Relaxed crystal structures

RbAsS2 (C2/c), relaxed in r2SCAN+rVV10:
{"group": "C2/c", "cell": {"a": 8.442, "b": 10.055, "c": 6.49, "beta": 117.85}, "sites": [["Rb", "4e", 0, 0.1584, 0.25], ["As", "4e", 0, 0.5679, 0.25], ["S", "8f", 0.1955, 0.4349, 0.2053]]}

RbAsO2 (Pbcm), relaxed in r2SCAN+rVV10:
{"group": "Pbcm", "cell": {"a": 7.255, "b": 7.697, "c": 5.452}, "sites": [["Rb", "4d", 0.3637, 0.9001, 0.25], ["As", "4d", 0.1407, 0.366, 0.25], ["O", "4c", 0.2631, 0.25, 0], ["O", "4d", 0.2693, 0.5487, 0.25]]}

KAsO2 (Pbcm), relaxed in r2SCAN+rVV10:
{"group": "Pbcm", "cell": {"a": 7.022, "b": 7.368, "c": 5.362}, "sites": [["K", "4d", 0.3662, 0.9061, 0.25], ["As", "4d", 0.139, 0.3765, 0.25], ["O", "4c", 0.2616, 0.25, 0], ["O", "4d", 0.2818, 0.5608, 0.25]]}

CsAsO2 (Pbcm), relaxed in r2SCAN+rVV10:
{"group": "Pbcm", "cell": {"a": 7.592, "b": 8.12, "c": 5.566}, "sites": [["Cs", "4d", 0.3591, 0.8991, 0.25], ["As", "4d", 0.1429, 0.3544, 0.25], ["O", "4c", 0.263, 0.25, 0], ["O", "4d", 0.2557, 0.5334, 0.25]]}

CsAsO2 (C2/c), relaxed in r2SCAN+rVV10:
{"group": "C2/c", "cell": {"a": 7.546, "b": 9.675, "c": 5.228, "beta": 117.41}, "sites": [["Cs", "4e", 0, 0.1561, 0.25], ["As", "4e", 0, 0.5684, 0.25], ["O", "8f", 0.1645, 0.4558, 0.1938]]}

CsAsO2 (P212121), relaxed in r2SCAN+rVV10:
{"group": "P2_12_12_1", "cell": {"a": 4.926, "b": 6.208, "c": 12.124}, "sites": [["Cs", "4a", 0.242, 0.0755, 0.212], ["As", "4a", 0.2249, 0.5756, 0.0211], ["O", "4a", 0.1335, 0.1589, 0.4872], ["O", "4a", 0.2353, 0.436, 0.6593]]}

CsAsO2 (C2/m), relaxed in r2SCAN+rVV10:
{"group": "C2/m", "cell": {"a": 8.825, "b": 6.061, "c": 7.959, "beta": 112.25}, "sites": [["Cs", "4i", 0.6301, 0, 0.3243], ["As", "4i", 0.1683, 0, 0.0433], ["O", "4g", 0, 0.2025, 0], ["O", "4i", 0.2593, 0, 0.2721]]}

NaAsS2 (P21/c), relaxed in r2SCAN+rVV10:
{"group": "P2_1/c", "cell": {"a": 5.707, "b": 11.103, "c": 5.531, "beta": 92.77}, "sites": [["Na", "4e", 0.7534, 0.1203, 0.5482], ["As", "4e", 0.309, 0.137, -0.0004], ["S", "4e", 0.2519, 0.3522, 1.0816], ["S", "4e", 0.695, 0.1259, 0.0461]]}

CsAsO2 (Cc), relaxed in r2SCAN+rVV10:
{"group": "Cc", "cell": {"a": 7.606, "b": 9.607, "c": 5.466, "beta": 116.68}, "sites": [["Cs", "4a", 0, 0.1537, 0.25], ["As", "4a", -0.007, 0.5625, 0.2975], ["O", "4a", 0.1534, 0.4728, 0.1753], ["O", "4a", 0.8246, 0.4367, 0.2563]]}

CsAsO2 (Pbcm), relaxed in r2SCAN:
{"group": "Pbcm", "cell": {"a": 7.8, "b": 8.32, "c": 5.6}, "sites": [["Cs", "4d", 0.3547, 0.8981, 0.25], ["As", "4d", 0.1565, 0.3518, 0.25], ["O", "4c", 0.2722, 0.25, 0], ["O", "4d", 0.2665, 0.5263, 0.25]]}
